Relaxed surfaces of KCu4As2 (R-3m)

Miller indices refer to the conventional cell with roughly a = 4.2 Å, c = 25.7 Å. A slab's termination, or an adsorbate's site, needn't be the most stable one. Unless it was free, the lattice is the bulk crystal's, which may come from another functional.

A (0001) slab (4 As, 8 Cu and 2 K atoms), relaxed in RPBE:
14
Lattice="4.1864 0 0 0 7.2511 0 0 0 24.471" pbc="T T F"
K 0 7.221 8.118
As 0 2.449 10.239
As 2.093 6.017 10.296
Cu 0 4.837 10.816
Cu 2.093 1.207 10.851
Cu 2.093 3.621 11.644
Cu 0 0.004 11.729
Cu 0 2.414 12.742
Cu 2.093 6.048 12.827
Cu 2.093 1.21 13.62
Cu 0 4.831 13.655
As 2.093 3.652 14.175
As 0 7.219 14.232
K 0 2.447 16.353

A (0001) slab with H added as an adsorbate (8 As, 16 Cu, 1 H and 4 K atoms), relaxed in RPBE with the first 18 atoms held:
29
Lattice="4.1864 7.2511 0 -4.1864 7.2511 0 0 0 24.471" pbc="T T F"
K 0 7.221 6.868
K 0 14.472 6.868
As 0 2.449 8.989
As -2.093 6.017 9.046
As 2.093 6.017 9.046
As 0 9.7 8.989
Cu 0 4.837 9.566
Cu -2.093 8.458 9.601
Cu 2.093 8.458 9.601
Cu 0 12.088 9.566
Cu -2.093 10.872 10.394
Cu 2.093 10.872 10.394
Cu 0 0.004 10.479
Cu 0 7.255 10.479
Cu 0 2.414 11.492
Cu 0 9.665 11.492
Cu -2.093 6.048 11.577
Cu 2.093 6.048 11.577
Cu -0.006 4.831 12.389
Cu -2.093 8.464 12.383
Cu 2.093 8.465 12.391
Cu 0.008 12.082 12.388
As -2.092 3.631 12.949
As 2.095 3.643 12.911
As 0 7.238 12.979
As 0 14.489 12.979
K -0.101 9.693 15.55
K 0.115 2.44 15.553
H -2.085 9.634 16.954

A (0001) slab with H added as an adsorbate (8 As, 16 Cu, 1 H and 4 K atoms), relaxed in RPBE with the first 18 atoms held:
29
Lattice="4.1864 7.2511 0 -4.1864 7.2511 0 0 0 24.471" pbc="T T F"
K 0 7.221 6.868
K 0 14.472 6.868
As 0 2.449 8.989
As -2.093 6.017 9.046
As 2.093 6.017 9.046
As 0 9.7 8.989
Cu 0 4.837 9.566
Cu -2.093 8.458 9.601
Cu 2.093 8.458 9.601
Cu 0 12.088 9.566
Cu -2.093 10.872 10.394
Cu 2.093 10.872 10.394
Cu 0 0.004 10.479
Cu 0 7.255 10.479
Cu 0 2.414 11.492
Cu 0 9.665 11.492
Cu -2.093 6.048 11.577
Cu 2.093 6.048 11.577
Cu 0 4.823 12.397
Cu -2.072 8.422 12.423
Cu 2.072 8.423 12.422
Cu 0 12.02 12.389
As -2.069 3.588 12.918
As 2.069 3.588 12.918
As 0 7.186 12.995
As 0 0.028 13.064
H 0 13.034 13.786
K 0 9.663 15.108
K 0 2.578 15.174

A (0001) slab with H added as an adsorbate (8 As, 16 Cu, 1 H and 4 K atoms), relaxed in RPBE with the first 18 atoms held:
29
Lattice="4.1864 7.2511 0 -4.1864 7.2511 0 0 0 24.471" pbc="T T F"
K 0 7.221 6.868
K 0 14.472 6.868
As 0 2.449 8.989
As -2.093 6.017 9.046
As 2.093 6.017 9.046
As 0 9.7 8.989
Cu 0 4.837 9.566
Cu -2.093 8.458 9.601
Cu 2.093 8.458 9.601
Cu 0 12.088 9.566
Cu -2.093 10.872 10.394
Cu 2.093 10.872 10.394
Cu 0 0.004 10.479
Cu 0 7.255 10.479
Cu 0 2.414 11.492
Cu 0 9.665 11.492
Cu -2.093 6.048 11.577
Cu 2.093 6.048 11.577
Cu 0 4.829 12.428
Cu -2.079 8.476 12.417
Cu 2.079 8.476 12.417
Cu 0 12.08 12.353
As -2.105 3.663 12.931
As 2.105 3.663 12.931
As 0 7.217 12.983
As 0 14.495 12.957
H 0 14.255 14.514
K 0 2.615 15.129
K 0 9.678 15.107

A (0001) slab with OH added as an adsorbate (8 As, 16 Cu, 1 H, 4 K and 1 O atoms), relaxed in RPBE with the first 18 atoms held:
30
Lattice="4.1864 7.2511 0 -4.1864 7.2511 0 0 0 24.471" pbc="T T F"
K 0 7.221 6.868
K 0 14.472 6.868
As 0 2.449 8.989
As -2.093 6.017 9.046
As 2.093 6.017 9.046
As 0 9.7 8.989
Cu 0 4.837 9.566
Cu -2.093 8.458 9.601
Cu 2.093 8.458 9.601
Cu 0 12.088 9.566
Cu -2.093 10.872 10.394
Cu 2.093 10.872 10.394
Cu 0 0.004 10.479
Cu 0 7.255 10.479
Cu 0 2.414 11.492
Cu 0 9.665 11.492
Cu -2.093 6.048 11.577
Cu 2.093 6.048 11.577
Cu 0.008 4.833 12.396
Cu -2.093 8.465 12.389
Cu 2.093 8.464 12.374
Cu -0.008 12.084 12.396
As -2.093 3.644 12.91
As 2.093 3.63 12.952
As 0 7.242 12.98
As 0 14.493 12.98
K -0.158 2.433 15.583
K 0.158 9.684 15.583
O 2.093 9.619 17.109
H 2.093 9.58 18.076

A (0001) slab (8 As, 16 Cu and 4 K atoms), relaxed in RPBE with the first 18 atoms held:
28
Lattice="4.1864 7.2511 0 -4.1864 7.2511 0 0 0 24.471" pbc="T T F"
K 0 7.221 6.868
K 0 14.472 6.868
As 0 2.449 8.989
As -2.093 6.017 9.046
As 2.093 6.017 9.046
As 0 9.7 8.989
Cu 0 4.837 9.566
Cu -2.093 8.458 9.601
Cu 2.093 8.458 9.601
Cu 0 12.088 9.566
Cu -2.093 10.872 10.394
Cu 2.093 10.872 10.394
Cu 0 0.004 10.479
Cu 0 7.255 10.479
Cu 0 2.414 11.492
Cu 0 9.665 11.492
Cu -2.093 6.048 11.577
Cu 2.093 6.048 11.577
Cu 0 4.832 12.393
Cu -2.093 8.462 12.384
Cu 2.093 8.462 12.383
Cu 0 12.083 12.393
As -2.093 3.653 12.928
As 2.093 3.653 12.928
As 0 7.218 12.983
As 0 14.469 12.983
K 0 2.444 15.102
K 0 9.695 15.102
